Relaxed point defects in Sc2MgC (P3m1)

Each is one defect in a periodic cell, named by the atoms that it adds and removes. Nearby atoms may have rearranged, and its site needn't be the most stable one. Unless it was free, the lattice is the bulk crystal's, which may come from another functional.

O in place of one C atom (C26Mg27OSc54), relaxed in PBEsol:
108
Lattice="-9.8821 0 0 4.9411 -8.5582 0 -14.8232 8.5582 24.0661" pbc="T T T"
Sc -6.589 -5.705 0.012
Sc 0.001 -5.705 0.012
Sc -8.235 -2.854 0.012
Sc -4.939 -2.851 0.011
Sc -1.649 -2.851 0.011
Sc -3.294 -0.003 0.011
C 1.647 -4.755 1.448
O -3.294 -7.607 1.464
C -0.038 -7.603 1.451
C 3.332 -7.603 1.451
C -4.926 -4.789 1.451
C -1.662 -4.789 1.451
C -6.61 -1.871 1.451
C -3.294 -1.902 1.458
C 0.022 -1.871 1.451
Sc -4.939 -6.657 2.501
Sc -1.649 -6.657 2.501
Sc 1.647 -6.653 2.513
Sc -6.591 -3.805 2.513
Sc -3.294 -3.803 2.528
Sc 0.003 -3.805 2.513
Sc -4.941 -0.951 2.528
Sc -1.648 -0.951 2.528
Sc -8.235 -0.949 2.501
Mg -6.587 -5.706 5.387
Mg -3.294 -5.73 5.368
Mg -0.001 -5.706 5.387
Mg -8.235 -2.852 5.387
Mg -4.941 -2.852 5.402
Mg -1.648 -2.852 5.402
Mg -9.86 0.013 5.368
Mg -6.61 0.013 5.368
Mg -3.294 -0.001 5.402
Sc -8.235 -4.755 7.989
Sc -4.939 -4.756 7.979
Sc -1.649 -4.756 7.979
Sc -9.882 -1.899 7.979
Sc -6.588 -1.899 7.979
Sc -3.294 -1.902 7.998
Sc -11.527 0.95 7.979
Sc -8.235 0.951 8.01
Sc -4.943 0.95 7.979
Mg -9.886 -3.801 10.582
Mg -6.584 -3.801 10.582
Mg -3.294 -3.808 10.583
Mg -8.235 -0.96 10.584
Mg -11.526 -0.949 10.583
Mg -4.945 -0.949 10.583
Mg -13.176 1.897 10.582
Mg -9.89 1.906 10.584
Mg -6.58 1.906 10.584
Sc -11.529 -2.853 13.349
Sc -8.235 -2.853 13.35
Sc -4.941 -2.853 13.349
Sc -13.176 0 13.349
Sc -9.883 -0.001 13.349
Sc -6.587 -0.001 13.349
Sc -14.823 2.853 13.35
Sc -11.529 2.853 13.35
Sc -8.235 2.854 13.349
C -13.176 -1.902 14.57
C -9.882 -1.902 14.57
C -6.588 -1.902 14.57
C -14.823 0.951 14.57
C -11.529 0.951 14.57
C -8.235 0.951 14.567
C -16.47 3.804 14.57
C -13.176 3.804 14.57
C -9.882 3.804 14.57
Sc -14.823 -0.951 15.778
Sc -11.529 -0.951 15.778
Sc -8.235 -0.951 15.777
Sc -16.47 1.902 15.777
Sc -13.176 1.902 15.778
Sc -9.882 1.902 15.777
Sc -18.117 4.755 15.778
Sc -14.823 4.755 15.778
Sc -11.529 4.755 15.778
Mg -16.471 0 18.614
Mg -13.176 -0.002 18.612
Mg -9.882 0 18.614
Mg -18.117 2.852 18.614
Mg -14.825 2.852 18.61
Mg -11.527 2.852 18.61
Mg -19.762 5.707 18.612
Mg -16.472 5.707 18.612
Mg -13.176 5.708 18.61
Sc -18.117 0.951 21.592
Sc -14.825 0.955 21.587
Sc -11.528 0.955 21.587
Sc -19.767 3.8 21.587
Sc -16.468 3.8 21.587
Sc -13.176 3.804 21.585
Sc -21.415 6.656 21.587
Sc -18.117 6.656 21.587
Sc -14.819 6.656 21.587
C -13.176 1.898 22.646
C -21.408 4.757 22.646
C -14.827 4.757 22.646
C -19.753 1.895 22.677
C -16.481 1.895 22.677
C -18.117 4.75 22.66
C -23.058 7.62 22.677
C -19.768 7.61 22.66
C -16.466 7.61 22.66
Sc -18.117 2.891 24.05
Sc -21.378 8.539 24.05
Sc -14.857 8.539 24.05
